Relaxed structures from a DFT study of H at the coincidence interface of Cu(111) with C-terminated 3C-SiC(-1-1-1)

They can include metastable forms and reference structures, such as a clean host or a free molecule. Learned potentials proposed many of the starting structures, and made any amorphous part.

A slab (C36Cu91HSi36, net moment 8.8 μB), relaxed in r2SCAN with the first 31 atoms held:
164
Lattice="8.8487 2.1895 0 -6.3205 6.5684 0 0 0 35.66" pbc="T T F"
C 0.001 0 13.914
C 5.888 1.47 13.917
C -2.095 2.189 13.915
C 0.859 2.925 13.917
C 3.794 3.649 13.915
C -1.263 5.109 13.92
C 1.683 5.848 13.915
C 4.634 6.553 13.917
C -3.376 7.29 13.915
Si -0.4 1.71 14.564
Si 2.542 2.425 14.586
Si 5.479 3.177 14.586
Si -2.523 3.885 14.578
Si 0.427 4.629 14.578
Si 3.36 5.345 14.586
Si -4.638 6.062 14.564
Si -1.692 6.812 14.578
Si 1.25 7.555 14.564
Cu 0.001 0 16.609
Cu 1.297 2.202 16.744
Cu 6.296 2.211 16.744
Cu 3.789 6.535 16.744
Cu -1.202 2.198 16.786
Cu 3.759 2.184 16.779
Cu 2.542 4.412 16.779
Cu 5.08 4.352 16.779
Cu -3.814 6.511 16.786
Cu 1.227 6.617 16.786
Cu -2.509 4.326 16.877
Cu 0.038 4.421 16.877
Cu -1.317 6.58 16.877
C 0.002 0 6.5
C 2.951 0.73 6.5
C 5.9 1.459 6.5
C -2.106 2.189 6.5
C 0.844 2.92 6.5
C 3.794 3.649 6.5
C -4.212 4.379 6.5
C -1.263 5.109 6.501
C 1.687 5.839 6.5
Si -0.42 1.703 6.936
Si 2.529 2.433 6.936
Si 5.479 3.162 6.936
Si -2.526 3.892 6.937
Si 0.423 4.623 6.937
Si 3.373 5.352 6.936
Si -4.633 6.082 6.936
Si -1.684 6.812 6.937
Si 1.266 7.542 6.936
C -0.42 1.703 8.88
C 2.529 2.434 8.88
C 5.479 3.162 8.88
C -2.526 3.892 8.881
C 0.423 4.624 8.881
C 3.374 5.352 8.88
C -4.633 6.082 8.88
C -1.685 6.812 8.881
C 1.265 7.542 8.88
Si 1.265 1.217 9.495
Si 4.213 1.946 9.496
Si 7.165 2.676 9.495
Si -0.84 3.407 9.497
Si 2.109 4.138 9.496
Si 5.059 4.865 9.496
Si -2.948 5.594 9.497
Si 0 6.327 9.497
Si 2.951 7.055 9.495
C 1.266 1.216 11.39
C 4.211 1.945 11.393
C 7.165 2.676 11.39
C -0.837 3.407 11.393
C 2.11 4.14 11.393
C 5.06 4.863 11.393
C -2.949 5.591 11.393
C -0.002 6.329 11.393
C 2.951 7.055 11.39
Si 0.001 0 12.015
Si 5.897 1.464 12.023
Si -2.099 2.191 12.022
Si 0.85 2.92 12.023
Si 3.794 3.649 12.023
Si -1.263 5.109 12.028
Si 1.684 5.843 12.022
Si 4.634 6.563 12.023
Si -3.372 7.293 12.022
Cu 0.018 1.449 18.831
Cu -5.07 5.824 18.834
Cu 1.262 8.043 18.832
Cu 2.539 1.443 18.871
Cu 5.06 1.477 18.891
Cu -1.25 3.643 18.9
Cu 1.281 3.633 18.89
Cu 3.793 3.645 18.887
Cu 6.327 3.66 18.87
Cu -2.536 5.824 18.899
Cu -0.004 5.847 18.901
Cu 2.514 5.833 18.871
Cu 5.037 5.826 18.888
Cu 1.262 0.716 20.915
Cu -2.532 2.914 20.942
Cu 0.005 2.902 20.939
Cu 2.535 2.902 20.944
Cu 5.06 2.923 20.947
Cu 7.589 2.915 20.917
Cu -3.805 5.096 20.939
Cu 1.264 5.098 20.947
Cu 3.781 5.098 20.944
Cu -2.526 7.291 20.944
Cu 0.003 7.3 20.94
Cu 2.52 7.294 20.919
Cu -1.266 5.1 20.953
Cu -1.272 2.175 23
Cu 1.261 2.169 22.995
Cu 3.793 2.174 23.002
Cu 6.322 2.182 22.997
Cu -2.536 4.363 23.005
Cu -0.008 4.362 23
Cu 2.521 4.36 23.005
Cu 5.051 4.372 23.009
Cu -3.8 6.554 22.994
Cu -1.266 6.556 23.002
Cu 1.259 6.556 23
Cu 3.78 6.553 22.996
Cu 2.522 8.744 22.992
Cu -0.01 1.445 25.059
Cu 2.521 1.443 25.061
Cu 5.053 1.445 25.062
Cu -1.268 3.629 25.076
Cu 1.252 3.63 25.061
Cu 3.786 3.633 25.062
Cu 6.306 3.631 25.075
Cu -5.065 5.82 25.058
Cu -2.538 5.822 25.061
Cu -0.01 5.822 25.066
Cu 2.519 5.819 25.066
Cu 5.046 5.832 25.076
Cu 1.258 8.014 25.065
Cu 1.252 0.705 27.109
Cu -2.542 2.897 27.118
Cu 0.004 2.884 27.147
Cu 2.515 2.898 27.11
Cu 5.027 2.886 27.146
Cu 7.573 2.9 27.116
Cu -3.803 5.108 27.146
Cu -1.279 5.084 27.119
Cu 1.249 5.083 27.12
Cu 3.783 5.084 27.118
Cu -2.536 7.276 27.111
Cu -0.01 7.277 27.121
Cu 2.519 7.273 27.118
Cu 2.518 4.376 29.148
Cu 2.496 8.723 29.146
Cu -1.279 2.164 29.162
Cu 1.254 2.162 29.212
Cu 3.776 2.163 29.213
Cu 6.302 2.164 29.161
Cu -0.011 4.348 29.164
Cu -2.54 4.353 29.163
Cu 5.044 4.354 29.162
Cu -3.803 6.548 29.212
Cu -1.257 6.53 29.15
Cu 1.253 6.542 29.162
Cu 3.785 6.548 29.161
H 2.516 1.435 30.144

A slab (C36Cu90HSi36, net moment 7.8 μB), relaxed in r2SCAN with the first 31 atoms held:
163
Lattice="8.8487 2.1895 0 -6.3205 6.5684 0 0 0 35.66" pbc="T T F"
C 0.001 0 13.914
C 5.888 1.47 13.917
C -2.095 2.189 13.915
C 0.859 2.925 13.917
C 3.794 3.649 13.915
C -1.263 5.109 13.92
C 1.683 5.848 13.915
C 4.634 6.553 13.917
C -3.376 7.29 13.915
Si -0.4 1.71 14.564
Si 2.542 2.425 14.586
Si 5.479 3.177 14.586
Si -2.523 3.885 14.578
Si 0.427 4.629 14.578
Si 3.36 5.345 14.586
Si -4.638 6.062 14.564
Si -1.692 6.812 14.578
Si 1.25 7.555 14.564
Cu 0.001 0 16.609
Cu 1.297 2.202 16.744
Cu 6.296 2.211 16.744
Cu 3.789 6.535 16.744
Cu -1.202 2.198 16.786
Cu 3.759 2.184 16.779
Cu 2.542 4.412 16.779
Cu 5.08 4.352 16.779
Cu -3.814 6.511 16.786
Cu 1.227 6.617 16.786
Cu -2.509 4.326 16.877
Cu 0.038 4.421 16.877
Cu -1.317 6.58 16.877
H 0.002 0 5.247
C 0.002 0 6.343
C -2.102 2.187 6.506
C 0.842 2.916 6.506
C 3.794 3.649 6.5
C -4.214 4.382 6.506
C -1.262 5.109 6.5
C 1.688 5.843 6.506
C -3.373 7.297 6.506
C -0.416 8.028 6.506
Si -0.416 1.689 6.948
Si 2.53 2.434 6.94
Si 5.478 3.162 6.94
Si -2.526 3.892 6.938
Si 0.423 4.623 6.938
Si 3.373 5.351 6.94
Si -4.647 6.086 6.948
Si -1.684 6.812 6.938
Si 1.276 7.551 6.948
C -0.418 1.696 8.87
C 2.529 2.434 8.884
C 5.479 3.162 8.884
C -2.526 3.891 8.882
C 0.424 4.623 8.882
C 3.374 5.352 8.884
C -4.64 6.084 8.87
C -1.685 6.812 8.882
C 1.271 7.546 8.87
Si 1.265 1.216 9.498
Si 4.214 1.945 9.499
Si 7.165 2.676 9.498
Si -0.838 3.402 9.495
Si 2.109 4.137 9.499
Si 5.059 4.865 9.499
Si -2.953 5.595 9.495
Si 0.004 6.33 9.495
Si 2.951 7.056 9.498
C 1.265 1.216 11.391
C 4.212 1.945 11.394
C 7.165 2.676 11.391
C -0.836 3.406 11.39
C 2.109 4.139 11.394
C 5.061 4.863 11.394
C -2.95 5.592 11.39
C 0 6.329 11.39
C 2.951 7.055 11.391
Si 0.001 0 12.017
Si 5.897 1.464 12.023
Si -2.099 2.19 12.023
Si 0.85 2.92 12.023
Si 3.794 3.649 12.024
Si -1.262 5.109 12.026
Si 1.684 5.844 12.023
Si 4.634 6.564 12.023
Si -3.372 7.293 12.023
Cu 0.019 1.453 18.832
Cu -5.068 5.828 18.832
Cu 1.264 8.047 18.832
Cu 2.541 1.448 18.872
Cu 5.061 1.48 18.89
Cu -1.248 3.646 18.9
Cu 1.284 3.638 18.889
Cu 3.794 3.649 18.888
Cu 6.328 3.664 18.872
Cu -2.534 5.828 18.9
Cu 2.516 5.837 18.871
Cu 5.04 5.83 18.889
Cu -0.001 5.851 18.9
Cu 1.263 0.722 20.917
Cu -2.529 2.92 20.945
Cu 0.01 2.909 20.937
Cu 2.537 2.909 20.946
Cu 5.061 2.927 20.947
Cu 7.591 2.92 20.918
Cu -3.804 5.106 20.936
Cu 1.266 5.105 20.946
Cu 3.784 5.106 20.946
Cu -2.525 7.297 20.945
Cu 0.005 7.308 20.938
Cu 2.524 7.302 20.918
Cu -1.263 5.107 20.952
Cu -1.263 2.183 22.996
Cu 1.263 2.181 22.999
Cu 3.795 2.185 23.007
Cu 6.325 2.189 23
Cu -2.534 4.377 22.999
Cu -0.001 4.374 22.998
Cu 2.524 4.372 23.006
Cu 5.054 4.379 23.006
Cu -3.8 6.564 22.997
Cu -1.264 6.568 22.999
Cu 1.265 6.57 22.996
Cu 3.784 6.567 22.999
Cu 2.526 8.755 23
Cu -0.003 1.452 25.074
Cu 2.519 1.452 25.064
Cu 5.054 1.454 25.064
Cu -1.267 3.643 25.057
Cu 1.257 3.644 25.064
Cu 3.788 3.646 25.064
Cu 6.323 3.642 25.063
Cu -5.063 5.836 25.073
Cu -2.534 5.835 25.058
Cu -0.003 5.837 25.058
Cu 2.523 5.841 25.062
Cu 5.053 5.837 25.063
Cu 1.264 8.026 25.074
Cu -2.535 2.907 27.108
Cu -0.007 2.901 27.12
Cu 2.522 2.907 27.112
Cu 5.053 2.913 27.111
Cu -3.805 5.104 27.12
Cu -1.27 5.099 27.108
Cu 1.261 5.101 27.108
Cu 3.782 5.102 27.111
Cu -2.536 7.291 27.109
Cu 0.002 7.293 27.121
Cu 1.239 0.709 27.156
Cu 7.598 2.899 27.157
Cu 2.522 7.312 27.156
Cu -1.283 2.203 29.131
Cu 1.268 2.202 29.133
Cu 6.288 2.178 29.131
Cu 1.244 6.537 29.131
Cu 3.8 6.539 29.132
Cu -3.773 6.558 29.131
Cu 3.776 2.181 29.159
Cu -2.537 4.376 29.16
Cu -0.011 4.364 29.16
Cu 2.526 4.378 29.16
Cu 5.053 4.362 29.16
Cu -1.264 6.558 29.159

A slab (C36Cu91HSi36, net moment 8.8 μB), relaxed in r2SCAN with the first 31 atoms held:
164
Lattice="8.8487 2.1895 0 -6.3205 6.5684 0 0 0 35.66" pbc="T T F"
C 0.001 0 13.914
C 5.888 1.47 13.917
C -2.095 2.189 13.915
C 0.859 2.925 13.917
C 3.794 3.649 13.915
C -1.263 5.109 13.92
C 1.683 5.848 13.915
C 4.634 6.553 13.917
C -3.376 7.29 13.915
Si -0.4 1.71 14.564
Si 2.542 2.425 14.586
Si 5.479 3.177 14.586
Si -2.523 3.885 14.578
Si 0.427 4.629 14.578
Si 3.36 5.345 14.586
Si -4.638 6.062 14.564
Si -1.692 6.812 14.578
Si 1.25 7.555 14.564
Cu 0.001 0 16.609
Cu 1.297 2.202 16.744
Cu 6.296 2.211 16.744
Cu 3.789 6.535 16.744
Cu -1.202 2.198 16.786
Cu 3.759 2.184 16.779
Cu 2.542 4.412 16.779
Cu 5.08 4.352 16.779
Cu -3.814 6.511 16.786
Cu 1.227 6.617 16.786
Cu -2.509 4.326 16.877
Cu 0.038 4.421 16.877
Cu -1.317 6.58 16.877
C 0.002 0 6.499
C 2.951 0.73 6.5
C -2.105 2.189 6.5
C 0.844 2.92 6.5
C 3.794 3.649 6.499
C -4.211 4.379 6.5
C -1.262 5.109 6.501
C 1.687 5.839 6.5
C -0.42 8.028 6.5
Si -0.42 1.703 6.936
Si 2.53 2.433 6.936
Si 5.479 3.162 6.936
Si -2.526 3.892 6.937
Si 0.423 4.623 6.937
Si 3.373 5.352 6.936
Si -4.633 6.082 6.936
Si -1.684 6.812 6.937
Si 1.266 7.541 6.936
C -0.42 1.703 8.88
C 2.529 2.434 8.88
C 5.479 3.162 8.88
C -2.526 3.891 8.881
C 0.423 4.624 8.881
C 3.374 5.352 8.88
C -4.633 6.082 8.88
C -1.685 6.811 8.881
C 1.265 7.542 8.88
Si 1.266 1.216 9.495
Si 4.214 1.946 9.496
Si 7.165 2.676 9.495
Si -0.839 3.406 9.497
Si 2.109 4.137 9.496
Si 5.059 4.864 9.496
Si -2.948 5.594 9.497
Si 0 6.326 9.497
Si 2.951 7.055 9.495
C 1.266 1.216 11.391
C 4.211 1.945 11.392
C 7.165 2.676 11.39
C -0.837 3.407 11.393
C 2.11 4.139 11.393
C 5.061 4.863 11.392
C -2.949 5.591 11.393
C -0.001 6.329 11.393
C 2.951 7.055 11.39
Si 0.002 0 12.016
Si 5.897 1.464 12.023
Si -2.099 2.19 12.023
Si 0.85 2.92 12.023
Si 3.794 3.649 12.023
Si -1.262 5.109 12.028
Si 1.684 5.843 12.022
Si 4.634 6.563 12.023
Si -3.372 7.293 12.022
Cu 0.017 1.448 18.833
Cu -5.071 5.823 18.833
Cu 1.261 8.042 18.833
Cu 2.538 1.443 18.872
Cu 5.058 1.476 18.89
Cu -1.251 3.642 18.9
Cu 1.282 3.632 18.888
Cu 3.792 3.644 18.886
Cu 6.325 3.66 18.871
Cu -2.537 5.823 18.898
Cu -0.004 5.847 18.902
Cu 2.513 5.833 18.869
Cu 5.037 5.825 18.891
Cu 1.262 0.714 20.917
Cu -2.534 2.913 20.946
Cu 0.007 2.902 20.938
Cu 2.533 2.902 20.944
Cu 5.056 2.92 20.947
Cu 7.587 2.914 20.914
Cu -3.808 5.098 20.937
Cu 1.263 5.095 20.946
Cu 3.778 5.096 20.944
Cu -2.527 7.289 20.944
Cu 0 7.299 20.94
Cu 2.519 7.292 20.918
Cu -1.267 5.098 20.953
Cu -1.27 2.173 22.993
Cu 1.262 2.168 22.997
Cu 3.789 2.172 23.007
Cu 6.318 2.179 22.995
Cu -2.541 4.366 23.003
Cu -0.007 4.361 23.002
Cu 2.518 4.358 23.012
Cu 5.045 4.369 23.004
Cu -3.801 6.552 22.998
Cu -1.269 6.554 23.003
Cu 1.257 6.551 22.996
Cu 3.778 6.552 22.997
Cu 2.52 8.741 22.989
Cu -0.006 1.441 25.055
Cu 2.517 1.438 25.071
Cu 5.05 1.442 25.065
Cu -1.276 3.628 25.062
Cu 1.247 3.626 25.07
Cu 3.783 3.628 25.071
Cu 6.306 3.635 25.056
Cu -5.07 5.82 25.061
Cu -2.539 5.822 25.068
Cu -0.011 5.821 25.071
Cu 2.516 5.823 25.068
Cu 5.045 5.823 25.07
Cu 1.253 8.005 25.055
Cu 1.238 0.702 27.134
Cu -2.539 2.886 27.134
Cu -0.026 2.883 27.134
Cu 2.513 2.894 27.118
Cu 5.054 2.89 27.134
Cu 7.569 2.894 27.084
Cu -3.807 5.086 27.118
Cu -1.279 5.081 27.119
Cu 1.248 5.081 27.118
Cu 3.776 5.085 27.118
Cu -2.54 7.274 27.12
Cu -0.009 7.282 27.136
Cu 2.509 7.285 27.133
Cu -1.282 2.151 29.209
Cu 1.271 2.173 29.159
Cu 3.783 2.159 29.158
Cu 6.312 2.164 29.21
Cu -0.022 4.344 29.159
Cu -2.542 4.352 29.158
Cu 2.512 4.351 29.162
Cu 5.017 4.366 29.159
Cu -3.81 6.539 29.158
Cu -1.281 6.542 29.159
Cu 1.246 6.513 29.16
Cu 3.775 6.549 29.158
Cu 2.503 8.735 29.21
H 7.564 2.888 30.154

A slab (C36Cu91HSi36, net moment 8.8 μB), relaxed in r2SCAN with the first 31 atoms held:
164
Lattice="8.8487 2.1895 0 -6.3205 6.5684 0 0 0 35.66" pbc="T T F"
C 0.001 0 13.914
C 5.888 1.47 13.917
C -2.095 2.189 13.915
C 0.859 2.925 13.917
C 3.794 3.649 13.915
C -1.263 5.109 13.92
C 1.683 5.848 13.915
C 4.634 6.553 13.917
C -3.376 7.29 13.915
Si -0.4 1.71 14.564
Si 2.542 2.425 14.586
Si 5.479 3.177 14.586
Si -2.523 3.885 14.578
Si 0.427 4.629 14.578
Si 3.36 5.345 14.586
Si -4.638 6.062 14.564
Si -1.692 6.812 14.578
Si 1.25 7.555 14.564
Cu 0.001 0 16.609
Cu 1.297 2.202 16.744
Cu 6.296 2.211 16.744
Cu 3.789 6.535 16.744
Cu -1.202 2.198 16.786
Cu 3.759 2.184 16.779
Cu 2.542 4.412 16.779
Cu 5.08 4.352 16.779
Cu -3.814 6.511 16.786
Cu 1.227 6.617 16.786
Cu -2.509 4.326 16.877
Cu 0.038 4.421 16.877
Cu -1.317 6.58 16.877
C 0.002 0 6.5
C 2.951 0.73 6.5
C 5.9 1.459 6.5
C -2.105 2.189 6.5
C 0.844 2.92 6.5
C 3.794 3.649 6.5
C -4.212 4.379 6.5
C -1.262 5.109 6.501
C 1.687 5.839 6.5
Si -0.42 1.703 6.936
Si 2.53 2.433 6.936
Si 5.479 3.162 6.936
Si -2.526 3.892 6.937
Si 0.423 4.623 6.937
Si 3.373 5.352 6.936
Si -4.633 6.082 6.936
Si -1.684 6.812 6.937
Si 1.266 7.542 6.936
C -0.42 1.703 8.88
C 2.529 2.434 8.88
C 5.479 3.162 8.88
C -2.526 3.892 8.881
C 0.423 4.624 8.881
C 3.374 5.352 8.88
C -4.633 6.082 8.88
C -1.685 6.812 8.881
C 1.265 7.542 8.88
Si 1.266 1.217 9.495
Si 4.214 1.946 9.496
Si 7.165 2.676 9.495
Si -0.839 3.407 9.497
Si 2.109 4.137 9.497
Si 5.059 4.865 9.496
Si -2.948 5.594 9.497
Si 0 6.327 9.497
Si 2.951 7.055 9.495
C 1.266 1.216 11.39
C 4.211 1.945 11.393
C 7.165 2.676 11.391
C -0.837 3.407 11.393
C 2.11 4.14 11.393
C 5.061 4.863 11.393
C -2.949 5.591 11.393
C -0.001 6.329 11.393
C 2.951 7.055 11.39
Si 0.002 0 12.015
Si 5.897 1.464 12.023
Si -2.099 2.19 12.022
Si 0.85 2.92 12.023
Si 3.794 3.649 12.023
Si -1.263 5.109 12.028
Si 1.684 5.843 12.023
Si 4.634 6.563 12.023
Si -3.372 7.293 12.022
Cu 0.016 1.449 18.831
Cu -5.072 5.825 18.832
Cu 1.26 8.043 18.834
Cu 2.536 1.444 18.871
Cu 5.058 1.478 18.889
Cu -1.251 3.643 18.899
Cu 1.28 3.634 18.891
Cu 3.791 3.646 18.888
Cu 6.324 3.66 18.869
Cu -2.538 5.824 18.9
Cu -0.006 5.848 18.901
Cu 2.512 5.834 18.868
Cu 5.036 5.827 18.89
Cu 1.257 0.718 20.918
Cu -2.535 2.914 20.944
Cu 0.003 2.903 20.938
Cu 2.531 2.904 20.946
Cu 5.056 2.923 20.947
Cu 7.584 2.918 20.918
Cu -3.811 5.099 20.938
Cu 1.259 5.1 20.945
Cu 3.776 5.099 20.945
Cu -2.53 7.292 20.941
Cu -0.001 7.303 20.94
Cu 2.518 7.295 20.917
Cu -1.269 5.1 20.954
Cu -1.274 2.177 23.004
Cu 1.254 2.173 22.997
Cu 3.788 2.176 23.002
Cu 6.317 2.183 22.998
Cu -2.544 4.367 23.001
Cu -0.01 4.363 23.001
Cu 2.514 4.363 23.006
Cu 5.044 4.372 23.006
Cu -3.805 6.556 22.993
Cu -1.272 6.559 22.999
Cu 1.255 6.558 22.999
Cu 3.774 6.556 22.999
Cu 2.516 8.745 22.994
Cu -0.012 1.443 25.069
Cu 2.511 1.449 25.058
Cu 5.05 1.448 25.058
Cu -1.28 3.639 25.069
Cu 1.249 3.632 25.072
Cu 3.777 3.634 25.065
Cu 6.301 3.636 25.068
Cu -5.071 5.826 25.062
Cu -2.544 5.822 25.057
Cu -0.016 5.825 25.063
Cu 2.511 5.824 25.067
Cu 5.038 5.83 25.071
Cu 1.248 8.013 25.07
Cu 1.258 0.706 27.133
Cu -2.551 2.899 27.118
Cu -0.023 2.899 27.118
Cu 2.514 2.891 27.135
Cu 5.028 2.89 27.133
Cu 7.565 2.9 27.116
Cu -3.807 5.101 27.135
Cu -1.287 5.101 27.135
Cu 1.243 5.088 27.119
Cu 3.772 5.089 27.118
Cu -2.546 7.279 27.087
Cu -0.03 7.276 27.137
Cu 2.51 7.279 27.118
Cu -1.287 2.167 29.161
Cu 1.22 2.183 29.159
Cu 3.77 2.158 29.209
Cu 6.323 2.177 29.159
Cu -2.552 4.331 29.16
Cu -0.023 4.364 29.16
Cu 2.51 4.358 29.158
Cu 5.028 4.351 29.158
Cu 1.242 6.543 29.158
Cu 3.77 6.55 29.158
Cu -3.805 6.552 29.211
Cu -1.293 6.55 29.213
Cu 2.515 8.734 29.157
H -2.549 7.276 30.155
